Relaxed surfaces of Cu7Sn6 (R32)

Miller indices refer to the conventional cell with roughly a = 7.3 Å, c = 15.2 Å. A slab's termination, or an adsorbate's site, needn't be the most stable one. Unless it was free, the lattice is the bulk crystal's, which may come from another functional.

A (11-20) slab (21 Cu and 18 Sn atoms), relaxed in r2SCAN with the first 18 atoms held:
39
Lattice="6.5658 0 0 -1.5034 9.6866 0 0 0 24.1664" pbc="T T F"
Sn 0 0 5.956
Sn 3.94 3.198 6.286
Sn 1.122 6.488 6.286
Cu 1.548 4.042 7.242
Cu 3.515 5.645 7.242
Cu 4.325 0.765 7.356
Cu -0.348 2.367 7.393
Cu 5.411 7.319 7.393
Cu 0.738 8.922 7.356
Sn 2.07 1.702 8.347
Sn 2.993 7.984 8.347
Sn -0.752 4.843 8.385
Cu 0 0 8.587
Sn 2.531 4.843 9.529
Sn 5.12 1.735 9.801
Sn -0.058 7.952 9.801
Cu 0.994 0.794 10.83
Cu 4.069 8.893 10.83
Cu 4.792 4.108 10.924
Cu 0.271 5.578 10.924
Cu 2.858 2.471 10.989
Cu 2.204 7.216 10.989
Sn 3.283 0 12.104
Sn 0.442 3.131 12.086
Cu 2.531 4.843 12.103
Sn 4.621 6.556 12.086
Sn 0 0 13.135
Sn 3.945 3.164 13.609
Sn 1.118 6.522 13.609
Cu 1.541 4.011 14.413
Cu 3.521 5.676 14.413
Cu 4.3 0.729 14.523
Cu -0.306 2.347 14.537
Cu 5.369 7.339 14.537
Cu 0.762 8.957 14.523
Sn -0.752 4.843 15.526
Cu 0 0 15.626
Sn 2.013 1.677 15.635
Sn 3.049 8.009 15.635

A (11-20) slab (21 Cu and 18 Sn atoms), relaxed in r2SCAN with the first 23 atoms held:
39
Lattice="6.5658 0 0 -1.5034 9.6866 0 0 0 24.1664" pbc="T T F"
Cu 0 0 6.029
Sn 2.018 1.674 6.006
Sn 3.044 8.012 6.006
Sn -0.752 4.843 6.108
Cu 4.302 0.73 7.121
Cu -0.309 2.346 7.086
Cu 5.372 7.34 7.086
Cu 0.761 8.956 7.121
Cu 1.544 4.01 7.223
Cu 3.519 5.677 7.223
Sn 3.951 3.169 8.039
Sn 1.111 6.518 8.039
Sn 0 0 8.521
Sn 3.283 0 9.529
Sn 0.441 3.102 9.529
Cu 2.531 4.843 9.529
Sn 4.621 6.584 9.529
Cu 2.856 2.467 10.673
Cu 4.793 4.115 10.718
Cu 0.27 5.572 10.718
Cu 2.207 7.219 10.673
Cu 0.994 0.794 10.836
Cu 4.069 8.893 10.836
Sn 5.091 1.753 11.805
Sn -0.029 7.933 11.805
Sn 2.531 4.843 12.098
Cu 0 0 13.033
Sn 2.061 1.699 13.312
Sn -0.752 4.843 13.263
Sn 3.001 7.987 13.312
Cu -0.356 2.367 14.229
Cu 5.419 7.32 14.229
Cu 4.326 0.77 14.272
Cu 0.737 8.916 14.272
Cu 1.55 4.044 14.391
Cu 3.513 5.643 14.391
Sn 3.942 3.201 15.354
Sn 1.121 6.486 15.354
Sn 0 0 15.67

A (11-20) slab with H added as an adsorbate (21 Cu, 1 H and 18 Sn atoms), relaxed in r2SCAN with the first 18 atoms held:
40
Lattice="6.5658 0 0 -1.5034 9.6866 0 0 0 24.1664" pbc="T T F"
Sn 0 0 5.956
Sn 3.94 3.198 6.286
Sn 1.122 6.488 6.286
Cu 1.548 4.042 7.242
Cu 3.515 5.645 7.242
Cu 4.325 0.765 7.356
Cu -0.348 2.367 7.393
Cu 5.411 7.319 7.393
Cu 0.738 8.922 7.356
Sn 2.07 1.702 8.347
Sn 2.993 7.984 8.347
Sn -0.752 4.843 8.385
Cu 0 0 8.587
Sn 2.531 4.843 9.529
Sn 5.12 1.735 9.801
Sn -0.058 7.952 9.801
Cu 0.994 0.794 10.83
Cu 4.069 8.893 10.83
Cu 4.786 4.115 10.92
Cu 0.269 5.581 10.936
Cu 2.854 2.472 10.985
Cu 2.198 7.223 11.005
Sn 3.298 0.017 12.109
Sn 0.426 3.117 12.079
Cu 2.504 4.841 12.099
Sn 4.618 6.557 12.078
Sn -1.465 9.653 13.089
Sn 3.948 3.181 13.555
Sn 1.116 6.534 13.619
Cu 1.539 4.014 14.416
Cu 3.516 5.67 14.388
Cu 4.325 0.736 14.551
Cu -0.305 2.379 14.591
Cu 5.356 7.369 14.557
Cu 0.759 8.983 14.561
Sn -0.758 4.893 15.509
Cu 0 0.011 15.6
Sn 2.074 1.71 15.645
H 5.512 1.325 15.722
Sn 3.02 7.959 15.654

A (11-20) slab with H added as an adsorbate (21 Cu, 1 H and 18 Sn atoms), relaxed in r2SCAN with the first 23 atoms held:
40
Lattice="6.5658 0 0 -1.5034 9.6866 0 0 0 24.1664" pbc="T T F"
Cu 0 0 6.029
Sn 2.018 1.674 6.006
Sn 3.044 8.012 6.006
Sn -0.752 4.843 6.108
Cu 4.302 0.73 7.121
Cu -0.309 2.346 7.086
Cu 5.372 7.34 7.086
Cu 0.761 8.956 7.121
Cu 1.544 4.01 7.223
Cu 3.519 5.677 7.223
Sn 3.951 3.169 8.039
Sn 1.111 6.518 8.039
Sn 0 0 8.521
Sn 3.283 0 9.529
Sn 0.441 3.102 9.529
Cu 2.531 4.843 9.529
Sn 4.621 6.584 9.529
Cu 2.856 2.467 10.673
Cu 4.793 4.115 10.718
Cu 0.27 5.572 10.718
Cu 2.207 7.219 10.673
Cu 0.994 0.794 10.836
Cu 4.069 8.893 10.836
Sn 5.127 1.762 11.798
Sn -0.052 7.944 11.773
Sn 2.507 4.819 12.108
Cu 0.029 0.042 13.076
Sn 2.134 1.686 13.194
Sn 5.793 4.862 13.196
Sn 3.003 7.998 13.296
Cu 5.43 7.293 14.198
Cu 4.328 0.78 14.279
Cu -0.293 2.323 14.316
Cu 0.719 8.942 14.256
Cu 1.539 4.026 14.438
Cu 3.51 5.645 14.4
Sn 3.963 3.2 15.313
Sn 1.139 6.526 15.328
H 0.626 3.101 15.415
Sn 4.889 9.472 15.7

A (11-20) slab with H added as an adsorbate (21 Cu, 1 H and 18 Sn atoms), relaxed in r2SCAN with the first 18 atoms held:
40
Lattice="6.5658 0 0 -1.5034 9.6866 0 0 0 24.1664" pbc="T T F"
Sn 0 0 5.956
Sn 3.94 3.198 6.286
Sn 1.122 6.488 6.286
Cu 1.548 4.042 7.242
Cu 3.515 5.645 7.242
Cu 4.325 0.765 7.356
Cu -0.348 2.367 7.393
Cu 5.411 7.319 7.393
Cu 0.738 8.922 7.356
Sn 2.07 1.702 8.347
Sn 2.993 7.984 8.347
Sn -0.752 4.843 8.385
Cu 0 0 8.587
Sn 2.531 4.843 9.529
Sn 5.12 1.735 9.801
Sn -0.058 7.952 9.801
Cu 0.994 0.794 10.83
Cu 4.069 8.893 10.83
Cu 2.857 2.465 10.949
Cu 4.804 4.105 10.91
Cu 0.258 5.582 10.91
Cu 2.206 7.222 10.949
Sn 3.283 0 12.071
Sn 0.466 3.146 12.094
Cu 2.531 4.843 12.086
Sn 4.596 6.541 12.094
Sn 0 0 13.131
Sn 3.988 3.141 13.494
Sn 1.075 6.546 13.494
Cu 4.308 0.753 14.495
Cu 1.581 4.022 14.467
Cu 3.481 5.665 14.467
Cu 0.755 8.934 14.495
Cu -0.289 2.361 14.557
Cu 5.352 7.326 14.557
Sn -0.752 4.843 15.479
H 2.531 4.843 15.513
Cu 0 0 15.616
Sn 2.035 1.637 15.615
Sn 3.027 8.049 15.615

A (11-20) slab with H added as an adsorbate (21 Cu, 1 H and 18 Sn atoms), relaxed in r2SCAN with the first 18 atoms held:
40
Lattice="6.5658 0 0 -1.5034 9.6866 0 0 0 24.1664" pbc="T T F"
Sn 0 0 5.956
Sn 3.94 3.198 6.286
Sn 1.122 6.488 6.286
Cu 1.548 4.042 7.242
Cu 3.515 5.645 7.242
Cu 4.325 0.765 7.356
Cu -0.348 2.367 7.393
Cu 5.411 7.319 7.393
Cu 0.738 8.922 7.356
Sn 2.07 1.702 8.347
Sn 2.993 7.984 8.347
Sn -0.752 4.843 8.385
Cu 0 0 8.587
Sn 2.531 4.843 9.529
Sn 5.12 1.735 9.801
Sn -0.058 7.952 9.801
Cu 0.994 0.794 10.83
Cu 4.069 8.893 10.83
Cu 4.795 4.119 10.903
Cu 0.278 5.572 10.904
Cu 2.873 2.474 11.031
Cu 2.203 7.212 10.976
Sn 0.428 3.142 12.072
Cu 2.545 4.843 12.107
Sn 4.639 6.563 12.061
Sn 1.785 9.667 12.076
Sn 6.516 0.008 13.092
Sn 1.141 6.594 13.573
Sn 3.941 3.199 13.685
Cu 1.539 4.07 14.394
Cu 3.531 5.731 14.397
Cu 4.314 0.762 14.488
Cu 5.393 7.387 14.519
Cu -0.282 2.391 14.574
Cu 0.764 9.031 14.569
Sn -0.726 4.913 15.512
Cu 0.035 0.056 15.592
Sn 3.07 8.072 15.63
Sn 2.039 1.749 15.703
H 2.627 2.238 17.255

A (11-20) slab with CO added as an adsorbate (1 C, 21 Cu, 1 O and 18 Sn atoms), relaxed in r2SCAN with the first 18 atoms held:
41
Lattice="6.5658 0 0 -1.5034 9.6866 0 0 0 24.1664" pbc="T T F"
Sn 0 0 5.956
Sn 3.94 3.198 6.286
Sn 1.122 6.488 6.286
Cu 1.548 4.042 7.242
Cu 3.515 5.645 7.242
Cu 4.325 0.765 7.356
Cu -0.348 2.367 7.393
Cu 5.411 7.319 7.393
Cu 0.738 8.922 7.356
Sn 2.07 1.702 8.347
Sn 2.993 7.984 8.347
Sn -0.752 4.843 8.385
Cu 0 0 8.587
Sn 2.531 4.843 9.529
Sn 5.12 1.735 9.801
Sn -0.058 7.952 9.801
Cu 0.994 0.794 10.83
Cu 4.069 8.893 10.83
Cu 2.861 2.472 10.946
Cu 4.793 4.108 10.919
Cu 0.269 5.579 10.919
Cu 2.202 7.215 10.946
Sn 0.453 3.121 12.048
Sn 4.609 6.566 12.048
Sn 3.283 0 12.05
Cu 2.531 4.843 12.078
Sn 6.565 -0.001 13.185
Sn 3.963 3.156 13.547
Sn 1.098 6.529 13.546
Cu 1.543 4.021 14.357
Cu 3.518 5.664 14.357
Cu 4.313 0.708 14.471
Cu -0.288 2.344 14.509
Cu 5.349 7.34 14.509
Cu 0.747 8.977 14.471
Sn 5.813 4.842 15.472
Sn 2.09 1.732 15.58
Sn 2.97 7.953 15.58
Cu 5.061 9.685 15.743
C 6.564 -0.001 17.574
O 6.563 0.001 18.713
